MgCuBiBr (P4/mmm)

This crystal was modelled from MgCuAsBr (P4/mmm; itself a randomly generated crystal) by replacing As by Bi.

Method
VASP relaxed the cell in PBE, with PBE PAW potentials (Mg, Cu, Br, Bi_d), a 500 eV cutoff, Gaussian smearing of 0.1 eV. That geometry also served for all-electron PW91+SOC (FLEUR). A copy was also relaxed with the machine-learned potential PET-OMat-S.

Computing times, on virtual CPUs of a shared server
Method | k-points | One run
PBE (VASP) | 10×10×7 | not given
PW91+SOC (FLEUR) | 10×10×7 | 8.8 min on 4 CPUs
rSCAN (GPAW) | 10×10×7 | not given
PET-OMat-S | n/a | under 1 s on 1 CPU
One run is the wall time to compute the 4-atom cell from scratch, at fixed geometry with those k-points, plus any analysis of its bands, orbitals and charges, which differs between methods.

A machine-learned potential finds that this structure, once disturbed, distorts and gains at least 125 meV per atom. The density of states is a broadened average over interpolated bands, and can be 20% or more from the value at the Fermi level itself. The formation energy's elemental references include the Br2 molecule.

Structure
data_MgCuBiBr
_symmetry_space_group_name_H-M 'P4/mmm'
_symmetry_Int_Tables_number 123
_cell_length_a 4.275
_cell_length_b 4.275
_cell_length_c 5.432
_cell_angle_alpha 90
_cell_angle_beta 90
_cell_angle_gamma 90
loop_
_atom_site_label
_atom_site_fract_x
_atom_site_fract_y
_atom_site_fract_z
Mg1 0 0 0
Cu1 0.5 0.5 0.5
Bi1 0.5 0.5 0
Br1 0 0 0.5

Stability
At 0 K, local-orbital LDA in the program SIESTA finds it unstable, with imaginary vibration at the zone centre (down to 65i cm⁻¹).

Properties
Property | Method and value
Formation energy (eV/atom) | PBE gives −0.128, PET-OMat-S gives −0.129
Volume per atom (Å³) | PBE gives 24.82, PET-OMat-S gives 24.63
Density of states at E_F (states/eV per atom) | PBE gives 0.56, PW91+SOC gives 0.46
Highest phonon at Γ (cm⁻¹) | PET-OMat-S gives 194

It has no band gap in PBE, and the states at the Fermi level are mainly Bi p and Cu d. Local-orbital LDA in the program SIESTA disagrees on the volume per atom, giving 22.75 Å³.